Relaxed crystal structures

DyB2C2 (P4/mbm), relaxed in PBEsol:
{"group": "P4/mbm", "cell": {"a": 5.327, "c": 3.494}, "sites": [["Dy", "2a", 0, 0, 0], ["B", "4h", 0.1361, 0.6361, 0.5], ["C", "4h", 0.3377, 0.8377, 0.5]]}
